Relaxed structures from a DFT study of these cases:
- the reaction O-H* + MoO2Cl2 → O-MoO2Cl* + HCl on TiN(111), with a full layer of O in the places of the next N, and H on one O in three
- the reaction O-H* + MoO2Cl2 → O-MoOCl2(OH)* on TiN(111), with a full layer of O in the places of the next N, and H on one O in three
- MoO2Cl2 adsorbed on TiN(111), with a full layer of O in the places of the next N, and H on one O in three

They can include metastable forms and reference structures, such as a clean host or a free molecule. Learned potentials proposed many of the starting structures, and made any amorphous part.

A slab (Cl2H4MoN36O26Ti48), relaxed in r2SCAN+rVV10 with the first 48 atoms held:
117
Lattice="10.3475 0 0 -5.1737 8.9612 0 0 0 30" pbc="T T F"
O 1.725 0 6
O 6.898 0 6
O -0.862 1.494 6
O 4.312 1.494 6
O 1.725 2.987 6
O 6.898 2.987 6
O -0.862 4.481 6
O 4.312 4.481 6
O -3.449 5.974 6
O 1.725 5.974 6
O -0.862 7.468 6
O 4.312 7.468 6
Ti 3.449 0 6.95
Ti 8.623 0 6.95
Ti 0.862 1.494 6.95
Ti 6.036 1.494 6.95
Ti -1.725 2.987 6.95
Ti 3.449 2.987 6.95
Ti 0.862 4.481 6.95
Ti 6.036 4.481 6.95
Ti -1.725 5.974 6.95
Ti 3.449 5.974 6.95
Ti -4.312 7.468 6.95
Ti 0.862 7.468 6.95
N 0 0 8.17
N 5.174 0 8.17
N 2.587 1.494 8.17
N 7.761 1.494 8.17
N 0 2.987 8.17
N 5.174 2.987 8.17
N -2.587 4.481 8.17
N 2.587 4.481 8.17
N 0 5.974 8.17
N 5.174 5.974 8.17
N -2.587 7.468 8.17
N 2.587 7.468 8.17
Ti 1.725 0 9.389
Ti 6.898 0 9.389
Ti -0.862 1.494 9.389
Ti 4.312 1.494 9.389
Ti 1.725 2.987 9.389
Ti 6.898 2.987 9.389
Ti -0.862 4.481 9.389
Ti 4.312 4.481 9.389
Ti -3.449 5.974 9.389
Ti 1.725 5.974 9.389
Ti -0.862 7.468 9.389
Ti 4.312 7.468 9.389
N 0.861 1.496 10.613
N 6.034 1.497 10.613
N -1.721 2.987 10.612
N 3.453 2.986 10.613
N 0.861 4.477 10.612
N 6.034 4.477 10.611
N -1.727 5.978 10.611
N 3.447 5.977 10.611
N -4.307 7.467 10.611
N 0.866 7.467 10.613
N -1.727 8.958 10.613
N 3.447 8.957 10.612
Ti 5.173 -0.001 11.833
Ti 2.586 1.496 11.834
Ti 7.762 1.491 11.83
Ti 0.001 2.987 11.845
Ti 2.587 4.48 11.831
Ti 7.759 4.479 11.828
Ti -0.004 5.972 11.829
Ti 5.171 5.973 11.826
Ti 2.588 7.466 11.849
Ti 5.174 8.958 11.831
Ti 5.175 2.989 11.85
Ti -2.588 7.468 11.85
N -0.857 1.504 13.066
N 4.315 1.499 13.073
N 1.713 2.986 13.069
N 6.888 2.983 13.062
N -0.856 4.468 13.066
N 4.315 4.469 13.062
N -3.444 5.981 13.06
N 1.727 5.983 13.063
N -0.874 7.468 13.068
N 4.3 7.468 13.063
N -3.441 8.952 13.066
N 1.728 8.952 13.068
Ti 6.068 4.539 14.239
Ti 3.491 5.911 14.244
Ti 5.967 7.466 14.244
Ti 3.482 0.058 14.275
Ti 8.657 0.065 14.254
Ti 0.896 1.418 14.252
Ti 6.07 1.432 14.267
Ti 3.379 2.984 14.264
Ti 8.539 2.994 14.253
Ti 0.91 4.545 14.252
Ti -1.688 5.913 14.255
Ti 0.786 7.465 14.258
O 2.58 1.493 15.257
O 7.764 1.495 15.255
O 5.175 2.986 15.348
O 2.591 4.482 15.259
O 7.756 4.484 15.253
O 0 5.968 15.253
O 5.168 5.974 15.305
O -2.588 7.457 15.348
O 2.588 7.468 15.349
O 0.002 8.958 15.256
O 5.169 8.954 15.256
O -0.002 2.986 15.38
H -0.004 2.986 16.344
H 5.248 3.207 16.313
H -2.763 7.297 16.314
H 2.69 7.398 16.32
O 5.446 4.167 17.622
O -3.532 6.729 17.624
Mo 5.496 5.786 18.166
Cl 3.456 6.861 18.212
Cl 5.775 5.635 20.395

A slab (Cl2H4MoN36O26Ti48), relaxed in r2SCAN+rVV10 with the first 48 atoms held:
117
Lattice="10.3475 0 0 -5.1737 8.9612 0 0 0 30" pbc="T T F"
O 1.725 0 6
O 6.898 0 6
O -0.862 1.494 6
O 4.312 1.494 6
O 1.725 2.987 6
O 6.898 2.987 6
O -0.862 4.481 6
O 4.312 4.481 6
O -3.449 5.974 6
O 1.725 5.974 6
O -0.862 7.468 6
O 4.312 7.468 6
Ti 3.449 0 6.95
Ti 8.623 0 6.95
Ti 0.862 1.494 6.95
Ti 6.036 1.494 6.95
Ti -1.725 2.987 6.95
Ti 3.449 2.987 6.95
Ti 0.862 4.481 6.95
Ti 6.036 4.481 6.95
Ti -1.725 5.974 6.95
Ti 3.449 5.974 6.95
Ti -4.312 7.468 6.95
Ti 0.862 7.468 6.95
N 0 0 8.17
N 5.174 0 8.17
N 2.587 1.494 8.17
N 7.761 1.494 8.17
N 0 2.987 8.17
N 5.174 2.987 8.17
N -2.587 4.481 8.17
N 2.587 4.481 8.17
N 0 5.974 8.17
N 5.174 5.974 8.17
N -2.587 7.468 8.17
N 2.587 7.468 8.17
Ti 1.725 0 9.389
Ti 6.898 0 9.389
Ti -0.862 1.494 9.389
Ti 4.312 1.494 9.389
Ti 1.725 2.987 9.389
Ti 6.898 2.987 9.389
Ti -0.862 4.481 9.389
Ti 4.312 4.481 9.389
Ti -3.449 5.974 9.389
Ti 1.725 5.974 9.389
Ti -0.862 7.468 9.389
Ti 4.312 7.468 9.389
N 0.86 1.497 10.611
N 6.034 1.496 10.613
N -1.72 2.987 10.612
N 3.453 2.986 10.612
N 0.86 4.477 10.613
N 6.034 4.477 10.612
N -1.727 5.977 10.613
N 3.446 5.978 10.611
N -4.307 7.467 10.611
N 0.865 7.468 10.613
N -1.726 8.957 10.612
N 3.447 8.957 10.61
Ti 5.17 0 11.834
Ti 2.585 1.492 11.831
Ti 7.761 1.49 11.831
Ti 0.002 2.987 11.85
Ti 5.175 2.987 11.846
Ti 2.59 4.481 11.829
Ti 7.759 4.476 11.83
Ti -0.002 5.973 11.833
Ti 5.173 5.975 11.828
Ti -5.174 8.96 11.825
Ti -2.59 7.468 11.851
Ti 2.587 7.47 11.85
N -0.858 1.502 13.062
N 4.316 1.5 13.069
N 1.713 2.988 13.064
N 6.884 2.987 13.067
N -0.859 4.472 13.068
N 4.317 4.469 13.066
N -3.442 5.98 13.063
N 1.729 5.982 13.068
N -0.872 7.467 13.073
N 4.3 7.466 13.06
N 1.727 8.948 13.065
N -3.441 8.952 13.062
Ti 8.658 0.057 14.245
Ti 0.895 1.426 14.243
Ti 5.967 7.47 14.238
Ti 3.488 0.057 14.267
Ti 6.083 1.425 14.253
Ti 3.367 2.977 14.25
Ti 8.547 2.989 14.253
Ti 0.9 4.543 14.26
Ti 6.069 4.556 14.255
Ti -1.69 5.914 14.268
Ti 3.481 5.911 14.256
Ti 0.795 7.467 14.272
O 0 0.003 15.309
O 5.174 0.004 15.258
O 2.582 1.488 15.257
O 7.766 1.491 15.256
O -0.004 2.986 15.348
O 2.589 4.475 15.253
O 7.754 4.477 15.255
O -0.001 5.969 15.256
O 5.17 5.978 15.253
O -2.589 7.465 15.346
O 2.594 7.462 15.345
O 5.172 2.986 15.38
H 0.006 2.855 16.318
H 5.168 2.982 16.344
H -2.822 7.51 16.312
H 2.82 7.534 16.313
O -3.747 7.812 17.614
O 3.693 7.913 17.615
Mo 5.173 8.59 18.14
Cl 0.094 1.936 18.198
Cl 5.164 8.289 20.372

A slab (Cl2H4MoN36O26Ti48), relaxed in r2SCAN+rVV10 with the first 48 atoms held:
117
Lattice="10.3475 0 0 -5.1737 8.9612 0 0 0 30" pbc="T T F"
O 1.725 0 6
O 6.898 0 6
O -0.862 1.494 6
O 4.312 1.494 6
O 1.725 2.987 6
O 6.898 2.987 6
O -0.862 4.481 6
O 4.312 4.481 6
O -3.449 5.974 6
O 1.725 5.974 6
O -0.862 7.468 6
O 4.312 7.468 6
Ti 3.449 0 6.95
Ti 8.623 0 6.95
Ti 0.862 1.494 6.95
Ti 6.036 1.494 6.95
Ti -1.725 2.987 6.95
Ti 3.449 2.987 6.95
Ti 0.862 4.481 6.95
Ti 6.036 4.481 6.95
Ti -1.725 5.974 6.95
Ti 3.449 5.974 6.95
Ti -4.312 7.468 6.95
Ti 0.862 7.468 6.95
N 0 0 8.17
N 5.174 0 8.17
N 2.587 1.494 8.17
N 7.761 1.494 8.17
N 0 2.987 8.17
N 5.174 2.987 8.17
N -2.587 4.481 8.17
N 2.587 4.481 8.17
N 0 5.974 8.17
N 5.174 5.974 8.17
N -2.587 7.468 8.17
N 2.587 7.468 8.17
Ti 1.725 0 9.389
Ti 6.898 0 9.389
Ti -0.862 1.494 9.389
Ti 4.312 1.494 9.389
Ti 1.725 2.987 9.389
Ti 6.898 2.987 9.389
Ti -0.862 4.481 9.389
Ti 4.312 4.481 9.389
Ti -3.449 5.974 9.389
Ti 1.725 5.974 9.389
Ti -0.862 7.468 9.389
Ti 4.312 7.468 9.389
N 0.86 1.496 10.612
N 6.035 1.497 10.613
N -1.722 2.987 10.613
N 3.454 2.987 10.61
N 0.86 4.476 10.611
N 6.034 4.477 10.61
N -1.727 5.978 10.611
N 3.447 5.978 10.611
N -4.307 7.467 10.611
N 0.866 7.467 10.613
N -1.726 8.957 10.613
N 3.446 8.957 10.611
Ti 2.586 1.496 11.829
Ti 7.762 1.49 11.834
Ti 0 2.988 11.844
Ti 2.587 4.48 11.827
Ti 7.758 4.479 11.83
Ti -0.004 5.971 11.829
Ti 5.174 5.974 11.824
Ti -2.589 7.469 11.848
Ti 2.589 7.466 11.85
Ti 0 8.959 11.833
Ti 5.174 8.958 11.83
Ti 5.175 2.989 11.85
N -0.858 1.501 13.068
N 4.317 1.501 13.067
N 1.711 2.986 13.065
N 6.887 2.983 13.064
N -0.856 4.468 13.066
N 4.316 4.471 13.06
N -3.444 5.981 13.062
N 1.726 5.983 13.061
N -0.872 7.466 13.068
N 4.3 7.469 13.061
N -3.442 8.952 13.063
N 1.728 8.953 13.072
Ti 6.069 4.538 14.245
Ti 3.486 5.915 14.237
Ti 5.961 7.462 14.243
Ti 3.485 0.064 14.259
Ti 8.654 0.06 14.266
Ti 0.895 1.418 14.25
Ti 6.069 1.435 14.272
Ti 3.379 2.983 14.254
Ti 8.54 2.994 14.252
Ti 0.912 4.546 14.254
Ti -1.684 5.909 14.253
Ti 0.793 7.468 14.266
O 2.582 1.493 15.252
O 7.764 1.495 15.257
O 5.165 2.99 15.346
O 2.592 4.479 15.252
O 7.757 4.484 15.256
O 0 5.967 15.254
O 5.177 5.975 15.306
O -2.586 7.464 15.348
O 2.585 7.465 15.347
O -0.004 8.958 15.255
O 5.172 8.954 15.257
O 0 2.986 15.379
H -0.001 2.984 16.343
H 5.117 3.221 16.313
H 2.738 7.287 16.312
H -2.701 7.41 16.318
O 5.018 4.17 17.618
O 3.467 6.627 17.616
Mo 4.854 5.786 18.153
Cl -3.551 7.031 18.203
Cl 4.591 5.621 20.383

A slab (Cl2H4MoN36O26Ti48), relaxed in r2SCAN+rVV10 with the first 48 atoms held:
117
Lattice="10.3475 0 0 -5.1737 8.9612 0 0 0 30" pbc="T T F"
O 1.725 0 6
O 6.898 0 6
O -0.862 1.494 6
O 4.312 1.494 6
O 1.725 2.987 6
O 6.898 2.987 6
O -0.862 4.481 6
O 4.312 4.481 6
O -3.449 5.974 6
O 1.725 5.974 6
O -0.862 7.468 6
O 4.312 7.468 6
Ti 3.449 0 6.95
Ti 8.623 0 6.95
Ti 0.862 1.494 6.95
Ti 6.036 1.494 6.95
Ti -1.725 2.987 6.95
Ti 3.449 2.987 6.95
Ti 0.862 4.481 6.95
Ti 6.036 4.481 6.95
Ti -1.725 5.974 6.95
Ti 3.449 5.974 6.95
Ti -4.312 7.468 6.95
Ti 0.862 7.468 6.95
N 0 0 8.17
N 5.174 0 8.17
N 2.587 1.494 8.17
N 7.761 1.494 8.17
N 0 2.987 8.17
N 5.174 2.987 8.17
N -2.587 4.481 8.17
N 2.587 4.481 8.17
N 0 5.974 8.17
N 5.174 5.974 8.17
N -2.587 7.468 8.17
N 2.587 7.468 8.17
Ti 1.725 0 9.389
Ti 6.898 0 9.389
Ti -0.862 1.494 9.389
Ti 4.312 1.494 9.389
Ti 1.725 2.987 9.389
Ti 6.898 2.987 9.389
Ti -0.862 4.481 9.389
Ti 4.312 4.481 9.389
Ti -3.449 5.974 9.389
Ti 1.725 5.974 9.389
Ti -0.862 7.468 9.389
Ti 4.312 7.468 9.389
N 0.862 1.488 10.619
N 6.037 1.501 10.617
N -1.71 2.97 10.601
N 3.463 3 10.601
N 0.861 4.471 10.615
N 6.035 4.486 10.616
N -1.732 5.98 10.611
N 3.451 5.982 10.616
N -4.305 7.469 10.611
N 0.848 7.469 10.593
N -1.732 8.958 10.613
N 3.452 8.956 10.618
Ti 2.613 1.53 11.798
Ti 7.779 1.485 11.846
Ti -2.56 4.443 11.792
Ti 2.6 4.488 11.83
Ti -0.007 5.977 11.822
Ti 2.532 7.47 11.811
Ti -0.009 8.96 11.824
Ti 0.003 2.963 11.862
Ti 5.178 3.006 11.858
Ti 5.192 6.022 11.872
Ti -2.63 7.469 11.893
Ti 5.19 8.915 11.882
N 1.75 0.016 13.046
N -3.422 5.956 13.035
N 4.251 7.472 13.022
N -0.854 1.496 13.075
N 4.317 1.512 13.069
N 1.718 2.981 13.073
N 6.891 2.987 13.068
N -0.859 4.462 13.061
N 4.314 4.471 13.058
N 1.722 5.988 13.054
N -0.869 7.469 13.051
N 1.727 8.95 13.069
Ti 8.683 0.019 14.222
Ti 3.461 0.069 14.196
Ti 0.904 1.388 14.214
Ti 6.086 4.566 14.189
Ti -1.714 5.904 14.19
Ti 3.491 5.955 14.181
Ti 6.07 1.421 14.277
Ti 3.356 2.988 14.292
Ti 8.526 2.987 14.28
Ti 0.901 4.56 14.255
Ti 0.787 7.469 14.262
O 7.76 1.489 15.247
O 2.586 4.489 15.237
O 2.593 1.483 15.26
O -2.585 4.494 15.255
O -0.012 5.979 15.25
O 5.138 5.95 15.326
O -0.013 8.951 15.255
O 10.323 0.031 15.41
O 0.002 2.988 15.365
O 5.174 3.01 15.366
O 2.585 7.458 15.362
O -2.44 7.466 15.571
Ti 5.952 7.435 15.981
H 0.022 2.983 16.329
H 5.213 3.179 16.326
H 2.628 7.333 16.336
H -1.834 7.453 16.328
O 5.849 7.139 17.719
O 5.339 4.257 17.962
Cl 2.984 6.465 18.274
Mo 5.124 5.711 18.774
Cl 5.686 5.983 20.95

A slab (Cl2H4MoN36O26Ti48), relaxed in r2SCAN+rVV10 with the first 48 atoms held:
117
Lattice="10.3475 0 0 -5.1737 8.9612 0 0 0 30" pbc="T T F"
O 1.725 0 6
O 6.898 0 6
O -0.862 1.494 6
O 4.312 1.494 6
O 1.725 2.987 6
O 6.898 2.987 6
O -0.862 4.481 6
O 4.312 4.481 6
O -3.449 5.974 6
O 1.725 5.974 6
O -0.862 7.468 6
O 4.312 7.468 6
Ti 3.449 0 6.95
Ti 8.623 0 6.95
Ti 0.862 1.494 6.95
Ti 6.036 1.494 6.95
Ti -1.725 2.987 6.95
Ti 3.449 2.987 6.95
Ti 0.862 4.481 6.95
Ti 6.036 4.481 6.95
Ti -1.725 5.974 6.95
Ti 3.449 5.974 6.95
Ti -4.312 7.468 6.95
Ti 0.862 7.468 6.95
N 0 0 8.17
N 5.174 0 8.17
N 2.587 1.494 8.17
N 7.761 1.494 8.17
N 0 2.987 8.17
N 5.174 2.987 8.17
N -2.587 4.481 8.17
N 2.587 4.481 8.17
N 0 5.974 8.17
N 5.174 5.974 8.17
N -2.587 7.468 8.17
N 2.587 7.468 8.17
Ti 1.725 0 9.389
Ti 6.898 0 9.389
Ti -0.862 1.494 9.389
Ti 4.312 1.494 9.389
Ti 1.725 2.987 9.389
Ti 6.898 2.987 9.389
Ti -0.862 4.481 9.389
Ti 4.312 4.481 9.389
Ti -3.449 5.974 9.389
Ti 1.725 5.974 9.389
Ti -0.862 7.468 9.389
Ti 4.312 7.468 9.389
N 0.86 1.498 10.611
N 6.034 1.496 10.613
N -1.719 2.987 10.612
N 3.453 2.986 10.612
N 0.86 4.478 10.614
N 6.034 4.476 10.611
N -1.727 5.977 10.612
N 3.447 5.977 10.612
N -4.308 7.467 10.611
N 0.866 7.468 10.612
N -1.727 8.957 10.612
N 3.446 8.957 10.609
Ti 5.172 -0.001 11.833
Ti 2.585 1.494 11.832
Ti 7.761 1.492 11.83
Ti 0.002 2.987 11.85
Ti 5.174 2.987 11.847
Ti 2.588 4.48 11.833
Ti 7.759 4.476 11.832
Ti -0.001 5.974 11.834
Ti 5.174 5.973 11.829
Ti -2.589 7.468 11.847
Ti 2.587 7.468 11.848
Ti -5.173 8.96 11.825
N -0.856 1.501 13.063
N 4.317 1.503 13.067
N 1.712 2.987 13.066
N 6.884 2.986 13.066
N -0.857 4.469 13.068
N 4.316 4.471 13.068
N -3.443 5.981 13.064
N 1.728 5.982 13.069
N -0.872 7.467 13.071
N 4.3 7.465 13.06
N 1.728 8.95 13.064
N -3.443 8.95 13.063
Ti 8.657 0.057 14.244
Ti 0.897 1.423 14.248
Ti 5.96 7.469 14.244
Ti 3.489 0.066 14.257
Ti 6.08 1.425 14.251
Ti 3.368 2.983 14.25
Ti 8.545 2.985 14.251
Ti 0.9 4.544 14.259
Ti 6.071 4.552 14.252
Ti -1.688 5.906 14.256
Ti 3.48 5.913 14.261
Ti 0.793 7.465 14.27
O 5.173 0.002 15.259
O 2.584 1.489 15.259
O 7.764 1.489 15.257
O 2.588 4.476 15.258
O 7.756 4.478 15.258
O -0.003 5.972 15.259
O 5.171 5.975 15.257
O 5.171 8.954 15.273
O -0.004 2.981 15.364
O 5.173 2.986 15.381
O -2.589 7.469 15.362
O 2.591 7.47 15.352
H -0.004 2.878 16.33
H 5.171 2.986 16.345
H -2.684 7.47 16.33
H 2.744 7.596 16.327
O 3.371 8.054 17.753
Cl 0.208 1.756 18.293
Cl -3.79 7.22 18.268
Mo 4.736 8.55 18.656
O 4.4 8.424 20.292

A slab (Cl2H4MoN36O26Ti48), relaxed in r2SCAN+rVV10 with the first 48 atoms held:
117
Lattice="10.3475 0 0 -5.1737 8.9612 0 0 0 30" pbc="T T F"
O 1.725 0 6
O 6.898 0 6
O -0.862 1.494 6
O 4.312 1.494 6
O 1.725 2.987 6
O 6.898 2.987 6
O -0.862 4.481 6
O 4.312 4.481 6
O -3.449 5.974 6
O 1.725 5.974 6
O -0.862 7.468 6
O 4.312 7.468 6
Ti 3.449 0 6.95
Ti 8.623 0 6.95
Ti 0.862 1.494 6.95
Ti 6.036 1.494 6.95
Ti -1.725 2.987 6.95
Ti 3.449 2.987 6.95
Ti 0.862 4.481 6.95
Ti 6.036 4.481 6.95
Ti -1.725 5.974 6.95
Ti 3.449 5.974 6.95
Ti -4.312 7.468 6.95
Ti 0.862 7.468 6.95
N 0 0 8.17
N 5.174 0 8.17
N 2.587 1.494 8.17
N 7.761 1.494 8.17
N 0 2.987 8.17
N 5.174 2.987 8.17
N -2.587 4.481 8.17
N 2.587 4.481 8.17
N 0 5.974 8.17
N 5.174 5.974 8.17
N -2.587 7.468 8.17
N 2.587 7.468 8.17
Ti 1.725 0 9.389
Ti 6.898 0 9.389
Ti -0.862 1.494 9.389
Ti 4.312 1.494 9.389
Ti 1.725 2.987 9.389
Ti 6.898 2.987 9.389
Ti -0.862 4.481 9.389
Ti 4.312 4.481 9.389
Ti -3.449 5.974 9.389
Ti 1.725 5.974 9.389
Ti -0.862 7.468 9.389
Ti 4.312 7.468 9.389
N 0.86 1.497 10.611
N 6.034 1.497 10.612
N -1.72 2.987 10.613
N 3.453 2.987 10.611
N 0.859 4.477 10.612
N 6.034 4.477 10.613
N -1.726 5.977 10.614
N 3.447 5.977 10.613
N -4.306 7.467 10.611
N 0.865 7.467 10.613
N -1.727 8.957 10.61
N 3.447 8.958 10.612
Ti 2.588 1.493 11.825
Ti 7.756 1.491 11.83
Ti 5.172 2.988 11.85
Ti -2.587 4.479 11.833
Ti 2.586 4.478 11.831
Ti 0.002 5.97 11.834
Ti 5.174 5.978 11.829
Ti 2.586 7.469 11.845
Ti -5.174 8.96 11.828
Ti -0.004 8.96 11.83
Ti 0.002 2.986 11.851
Ti -2.586 7.469 11.851
N -0.861 1.502 13.062
N 4.317 1.501 13.063
N 1.713 2.988 13.062
N 6.889 2.986 13.069
N -0.859 4.473 13.073
N 4.318 4.472 13.063
N -3.443 5.982 13.068
N 1.728 5.982 13.069
N -0.874 7.463 13.066
N 4.298 7.466 13.066
N 1.731 8.949 13.067
N -3.445 8.951 13.06
Ti 3.482 0.058 14.246
Ti 0.899 1.435 14.238
Ti 3.375 2.981 14.243
Ti 8.673 0.065 14.254
Ti 6.076 1.429 14.253
Ti 8.553 2.987 14.267
Ti 0.893 4.541 14.266
Ti 6.071 4.544 14.26
Ti -1.691 5.915 14.273
Ti 3.482 5.897 14.251
Ti 0.78 7.474 14.253
Ti 5.965 7.464 14.254
O 5.17 0.003 15.257
O 2.59 1.495 15.31
O 7.761 1.486 15.255
O -0.002 2.984 15.346
O 5.175 2.983 15.348
O 2.585 4.473 15.258
O 7.756 4.477 15.256
O 0.003 5.976 15.258
O 5.168 5.973 15.253
O -2.595 7.47 15.346
O -5.169 8.96 15.253
O 2.587 7.467 15.379
H 0.156 2.807 16.312
H 5.059 2.927 16.319
H 2.588 7.467 16.343
H -2.648 7.702 16.313
O 0.883 2.165 17.612
O -2.763 8.65 17.614
Mo 2.266 1.311 18.138
Cl 4.223 2.535 18.197
Cl 2.009 1.151 20.369

A slab (Cl2H4MoN36O26Ti48, net moment 0.7 μB), relaxed in r2SCAN+rVV10 with the first 48 atoms held:
117
Lattice="10.3475 0 0 -5.1737 8.9612 0 0 0 30" pbc="T T F"
O 1.725 0 6
O 6.898 0 6
O -0.862 1.494 6
O 4.312 1.494 6
O 1.725 2.987 6
O 6.898 2.987 6
O -0.862 4.481 6
O 4.312 4.481 6
O -3.449 5.974 6
O 1.725 5.974 6
O -0.862 7.468 6
O 4.312 7.468 6
Ti 3.449 0 6.95
Ti 8.623 0 6.95
Ti 0.862 1.494 6.95
Ti 6.036 1.494 6.95
Ti -1.725 2.987 6.95
Ti 3.449 2.987 6.95
Ti 0.862 4.481 6.95
Ti 6.036 4.481 6.95
Ti -1.725 5.974 6.95
Ti 3.449 5.974 6.95
Ti -4.312 7.468 6.95
Ti 0.862 7.468 6.95
N 0 0 8.17
N 5.174 0 8.17
N 2.587 1.494 8.17
N 7.761 1.494 8.17
N 0 2.987 8.17
N 5.174 2.987 8.17
N -2.587 4.481 8.17
N 2.587 4.481 8.17
N 0 5.974 8.17
N 5.174 5.974 8.17
N -2.587 7.468 8.17
N 2.587 7.468 8.17
Ti 1.725 0 9.389
Ti 6.898 0 9.389
Ti -0.862 1.494 9.389
Ti 4.312 1.494 9.389
Ti 1.725 2.987 9.389
Ti 6.898 2.987 9.389
Ti -0.862 4.481 9.389
Ti 4.312 4.481 9.389
Ti -3.449 5.974 9.389
Ti 1.725 5.974 9.389
Ti -0.862 7.468 9.389
Ti 4.312 7.468 9.389
N 0.86 1.497 10.613
N 6.034 1.496 10.613
N -1.722 2.986 10.613
N 3.454 2.986 10.611
N 0.86 4.477 10.611
N 6.034 4.476 10.61
N -1.726 5.978 10.612
N 3.447 5.978 10.61
N -4.307 7.468 10.61
N 0.866 7.468 10.614
N -1.726 8.958 10.613
N 3.446 8.958 10.612
Ti 2.586 1.496 11.83
Ti 7.762 1.491 11.834
Ti -0.001 2.989 11.843
Ti 5.175 2.988 11.849
Ti 2.587 4.48 11.826
Ti 7.758 4.48 11.83
Ti -0.003 5.972 11.831
Ti 5.174 5.975 11.822
Ti -2.589 7.469 11.847
Ti 2.589 7.465 11.849
Ti 0 8.96 11.834
Ti 5.174 8.959 11.83
N -0.858 1.501 13.068
N 4.317 1.5 13.069
N 1.712 2.986 13.066
N 6.887 2.982 13.064
N -0.855 4.468 13.067
N 4.315 4.471 13.057
N -3.444 5.981 13.061
N 1.725 5.983 13.061
N -0.87 7.467 13.07
N 4.3 7.47 13.06
N -3.442 8.952 13.063
N 1.727 8.954 13.074
Ti 6.067 4.532 14.244
Ti 3.482 5.92 14.235
Ti 5.964 7.461 14.243
Ti 3.483 0.06 14.265
Ti 8.649 0.055 14.27
Ti 0.893 1.417 14.252
Ti 6.065 1.443 14.281
Ti 3.385 2.982 14.259
Ti 8.541 2.994 14.253
Ti 0.913 4.544 14.255
Ti -1.685 5.912 14.256
Ti 0.801 7.468 14.276
O 2.58 1.493 15.249
O 2.593 4.48 15.248
O 7.765 1.496 15.254
O 5.163 2.993 15.34
O 7.756 4.485 15.251
O 0.001 5.966 15.252
O 5.178 5.974 15.306
O -2.589 7.462 15.345
O 2.589 7.463 15.34
O -0.004 8.958 15.253
O 5.171 8.953 15.253
O 0 2.986 15.38
H -0.003 2.983 16.345
H 5.108 3.289 16.318
H 2.804 7.26 16.316
H -2.726 7.39 16.321
O 5.037 4.148 17.536
O 3.499 6.723 17.539
Mo 4.871 5.796 18.022
Cl -3.486 6.996 18.161
Cl 4.616 5.641 20.26

A slab (Cl2H4MoN36O26Ti48, net moment 0.7 μB), relaxed in r2SCAN+rVV10 with the first 48 atoms held:
117
Lattice="10.3475 0 0 -5.1737 8.9612 0 0 0 30" pbc="T T F"
O 1.725 0 6
O 6.898 0 6
O -0.862 1.494 6
O 4.311 1.494 6
O 1.725 2.987 6
O 6.898 2.987 6
O -0.862 4.481 6
O 4.311 4.481 6
O -3.449 5.974 6
O 1.725 5.974 6
O -0.862 7.468 6
O 4.312 7.468 6
Ti 3.449 0 6.95
Ti 8.623 0 6.95
Ti 0.862 1.494 6.95
Ti 6.036 1.494 6.95
Ti -1.725 2.987 6.95
Ti 3.449 2.987 6.95
Ti 0.862 4.481 6.95
Ti 6.036 4.481 6.95
Ti -1.725 5.974 6.95
Ti 3.449 5.974 6.95
Ti -4.311 7.468 6.95
Ti 0.862 7.468 6.95
N 0 0 8.169
N 5.174 0 8.169
N 2.587 1.494 8.169
N 7.761 1.494 8.169
N 0 2.987 8.169
N 5.174 2.987 8.169
N -2.587 4.481 8.169
N 2.587 4.481 8.169
N 0 5.974 8.169
N 5.174 5.974 8.169
N -2.587 7.468 8.169
N 2.587 7.468 8.169
Ti 1.725 0 9.389
Ti 6.898 0 9.389
Ti -0.862 1.494 9.389
Ti 4.311 1.494 9.389
Ti 1.725 2.987 9.389
Ti 6.898 2.987 9.389
Ti -0.862 4.481 9.389
Ti 4.311 4.481 9.389
Ti -3.449 5.974 9.389
Ti 1.725 5.974 9.389
Ti -0.862 7.468 9.389
Ti 4.312 7.468 9.389
N 0.861 1.497 10.612
N 6.033 1.497 10.609
N -1.721 2.986 10.61
N 3.452 2.987 10.614
N 0.861 4.477 10.613
N 6.032 4.476 10.61
N -1.727 5.977 10.612
N 3.447 5.976 10.613
N -4.308 7.468 10.612
N 0.866 7.466 10.612
N -1.727 8.959 10.612
N 3.448 8.957 10.61
Ti 5.175 0 11.829
Ti 2.583 1.492 11.834
Ti 7.76 1.491 11.821
Ti -0.003 2.987 11.848
Ti 5.174 2.985 11.848
Ti 2.585 4.479 11.834
Ti 7.76 4.478 11.826
Ti -0.001 5.977 11.83
Ti 5.176 5.971 11.83
Ti -2.585 7.468 11.842
Ti 2.589 7.469 11.847
Ti 5.172 8.96 11.83
N -0.856 1.5 13.059
N 4.313 1.503 13.063
N 1.717 2.987 13.073
N 6.888 2.986 13.057
N -0.854 4.473 13.061
N 4.315 4.47 13.068
N -3.444 5.983 13.065
N 1.727 5.979 13.07
N -0.877 7.466 13.066
N 4.299 7.464 13.063
N -3.444 8.951 13.069
N 1.728 8.95 13.06
Ti 8.653 0.062 14.243
Ti 6.067 1.438 14.242
Ti 8.559 2.983 14.235
Ti 3.496 0.064 14.255
Ti 0.897 1.441 14.269
Ti 3.39 2.986 14.281
Ti 0.894 4.531 14.277
Ti 6.064 4.536 14.26
Ti -1.694 5.896 14.253
Ti 3.485 5.913 14.263
Ti 0.789 7.462 14.255
Ti 5.954 7.476 14.252
O 7.756 4.472 15.248
O 5.177 5.976 15.249
O 10.341 0.003 15.253
O 2.587 1.485 15.253
O 7.759 1.486 15.306
O -0.005 2.985 15.34
O 5.185 2.99 15.339
O 2.586 4.481 15.253
O -0.007 5.974 15.251
O 2.584 7.468 15.344
O 0.005 8.959 15.25
O -2.588 7.465 15.38
H -0.288 2.9 16.316
H 5.467 2.888 16.318
H -2.59 7.464 16.345
H 2.591 7.622 16.321
O 6.246 2.517 17.536
O -1.103 2.565 17.538
Mo 7.757 1.838 18.021
Cl 2.629 8.474 18.16
Cl 7.75 2.135 20.259
